Relaxed surfaces of Na2Pt3Sb (R-3m)

Miller indices refer to the conventional cell with roughly a = 5.6 Å, c = 12.9 Å. A slab's termination, or an adsorbate's site, needn't be the most stable one. Unless it was free, the lattice is the bulk crystal's, which may come from another functional.

A (0001) slab (16 Na, 24 Pt and 8 Sb atoms), relaxed in r2SCAN:
48
Lattice="5.5501 0 0 0 9.6131 0 0 0 31.7993" pbc="T T F"
Sb 0 0.005 7.468
Na 2.775 1.817 7.988
Na 0 6.277 8.072
Pt 0 1.685 9.455
Pt 1.416 8.754 9.467
Pt 4.134 8.754 9.467
Pt 1.443 4.06 9.635
Pt 4.107 4.06 9.635
Pt 2.775 6.323 9.634
Na 2.775 1.583 11.024
Na 0 6.418 11.086
Sb 0 3.198 11.651
Sb 2.775 8.005 11.656
Na 0 0.003 12.15
Na 2.775 4.808 12.278
Pt 2.775 0.012 13.769
Pt 1.39 2.384 13.763
Pt 4.161 2.384 13.763
Pt 0 4.788 13.763
Pt 1.379 7.233 13.759
Pt 4.171 7.233 13.759
Na 0 0.001 15.298
Na 2.775 4.807 15.319
Sb 2.775 1.621 15.929
Sb 0 6.39 15.87
Na 0 3.204 16.48
Na 2.775 8.01 16.501
Pt 1.396 0.778 18.04
Pt 4.154 0.778 18.04
Pt 2.775 3.223 18.037
Pt 1.385 5.627 18.036
Pt 4.165 5.627 18.036
Pt 0 7.999 18.031
Na 0 3.203 19.521
Na 2.775 8.008 19.649
Sb 0 0.006 20.143
Sb 2.775 4.813 20.148
Na 2.775 1.593 20.714
Na 0 6.428 20.775
Pt 0 1.688 22.166
Pt 1.332 3.951 22.165
Pt 4.218 3.951 22.165
Pt 2.775 6.326 22.345
Pt 1.359 8.87 22.332
Pt 4.191 8.87 22.332
Na 2.775 1.734 23.728
Na 0 6.193 23.811
Sb 2.775 8.006 24.331

A (0001) slab (8 Na, 12 Pt and 4 Sb atoms), relaxed in r2SCAN with the first 12 atoms held:
24
Lattice="5.5501 0 0 -2.7751 4.8065 0 0 0 31.2122" pbc="T T F"
Sb 0 3.204 11.655
Na 0 0 12.242
Pt 2.775 0 13.777
Pt -1.388 2.403 13.777
Pt 1.388 2.403 13.777
Na 0 0 15.313
Sb 2.775 1.602 15.9
Na 0 3.204 16.487
Pt 1.388 0.801 18.022
Pt 4.163 0.801 18.022
Pt 2.775 3.204 18.022
Na 0 3.204 19.557
Sb 0 0 7.452
Na 2.775 1.602 7.948
Pt 0 1.628 9.472
Pt -1.365 3.992 9.472
Pt 1.365 3.992 9.472
Na 2.775 1.602 11.032
Sb 0 0 20.149
Na 2.775 1.602 20.672
Pt 0 1.665 22.166
Pt -1.333 3.974 22.166
Pt 1.333 3.974 22.166
Na 2.775 1.602 23.61

A (01-12) slab (16 Na, 24 Pt and 8 Sb atoms), relaxed in r2SCAN with the first 20 atoms held:
48
Lattice="7.687 0 0 0.3275 7.68 0 0 0 30.1649" pbc="T T F"
Na 7.003 0.714 12.171
Na 3.323 4.554 12.171
Pt 4.171 1.664 13.164
Pt 6.175 3.584 13.164
Pt 0.491 5.504 13.164
Pt 2.495 7.424 13.164
Na 1.339 2.614 14.157
Na 5.346 6.454 14.157
Pt 6.175 1.578 15.082
Sb 4.335 3.498 15.082
Pt 2.495 5.418 15.082
Sb 0.655 7.338 15.082
Na 3.323 0.543 16.007
Na 7.33 4.383 16.007
Pt 0.491 1.493 17.001
Pt 2.495 3.413 17.001
Pt 4.498 5.333 17.001
Pt 6.502 7.253 17.001
Na 5.346 2.443 17.994
Na 1.667 6.283 17.994
Sb 6.036 1.723 7.468
Pt 4.286 3.549 7.803
Na 2.877 0.938 8.211
Na 6.955 4.846 8.211
Pt 0.112 1.882 9.349
Pt 6.13 7.648 9.349
Pt 2.253 3.757 9.424
Pt 4.165 5.589 9.424
Na 1.31 6.654 10.206
Na 5.02 2.784 10.418
Sb 0.354 3.699 11.223
Sb 4.304 7.484 11.223
Pt 2.134 1.7 11.254
Pt 6.225 5.621 11.254
Pt 2.418 1.383 18.928
Sb 0.623 3.323 18.908
Pt 6.53 5.323 18.928
Sb 4.668 7.199 18.908
Na 3.669 4.193 19.752
Na 7.344 0.358 19.942
Pt 0.897 5.169 20.749
Pt 2.812 7.004 20.749
Pt 4.42 1.396 20.805
Pt 6.432 3.323 20.805
Na 1.594 2.274 21.944
Na 5.675 6.184 21.944
Pt 2.909 4.986 22.385
Sb 4.658 3.161 22.683

A (10-17) slab (24 Na, 36 Pt and 12 Sb atoms), relaxed in r2SCAN:
72
Lattice="11.1002 0 0 -2.7751 11.9917 0 0 0 25.0285" pbc="T T F"
Pt 8.325 2.014 7.555
Na -0.006 9.373 7.677
Na 5.554 9.39 7.684
Sb -0.003 6.176 8.203
Sb 5.553 6.154 8.195
Pt 1.421 11.881 8.549
Pt 4.08 11.914 8.481
Pt 7.021 11.916 8.479
Pt -1.42 11.882 8.551
Na -0.033 2.712 8.665
Na 5.585 2.712 8.667
Na 8.327 4.766 9.244
Pt 2.798 9.816 9.29
Pt 8.3 9.815 9.285
Na 2.775 4.896 9.389
Sb 2.777 1.545 9.891
Pt -1.411 7.56 9.91
Pt 1.401 7.571 9.92
Pt 4.148 7.571 9.894
Pt 6.962 7.559 9.886
Sb 8.327 1.445 10.017
Pt -0.002 5.2 10.639
Pt 5.555 5.216 10.641
Na -0.001 10.252 10.641
Na 5.551 10.255 10.647
Na 0.017 0.198 11.163
Na 5.534 0.197 11.165
Pt 1.391 3.029 11.601
Pt 4.16 3.034 11.592
Pt 6.947 3.014 11.618
Pt 9.704 3.009 11.625
Sb 2.783 8.929 11.788
Sb 8.32 8.932 11.782
Na 8.33 5.792 12.207
Na 2.768 5.82 12.28
Pt 2.776 0.759 12.44
Pt 8.324 0.76 12.588
Na 5.557 7.691 12.749
Na -0.005 7.719 12.821
Sb 0.005 4.579 13.246
Sb 5.542 4.582 13.24
Pt -1.379 10.502 13.403
Pt 1.378 10.497 13.411
Pt 4.165 10.476 13.437
Pt 6.934 10.482 13.428
Na -0.017 1.321 13.866
Na 5.566 1.322 13.864
Na 2.774 3.256 14.382
Na 8.326 3.259 14.387
Pt 2.77 8.295 14.387
Pt 8.327 8.311 14.39
Sb 2.773 0.074 15.011
Pt 4.177 5.94 15.134
Pt 6.924 5.94 15.109
Pt -1.364 5.951 15.118
Pt 1.363 5.951 15.142
Sb 5.548 11.966 15.138
Na 5.55 8.615 15.64
Pt 0.025 3.696 15.744
Pt 5.527 3.694 15.739
Na -0.002 8.745 15.785
Na 2.74 10.799 16.361
Na 8.359 10.799 16.364
Pt 1.304 1.595 16.55
Pt 4.245 1.597 16.547
Pt 6.904 1.63 16.479
Pt 9.745 1.629 16.477
Sb 8.328 7.335 16.825
Sb 2.772 7.357 16.834
Na 2.772 4.121 17.345
Na 8.331 4.138 17.352
Pt 0 11.496 17.473
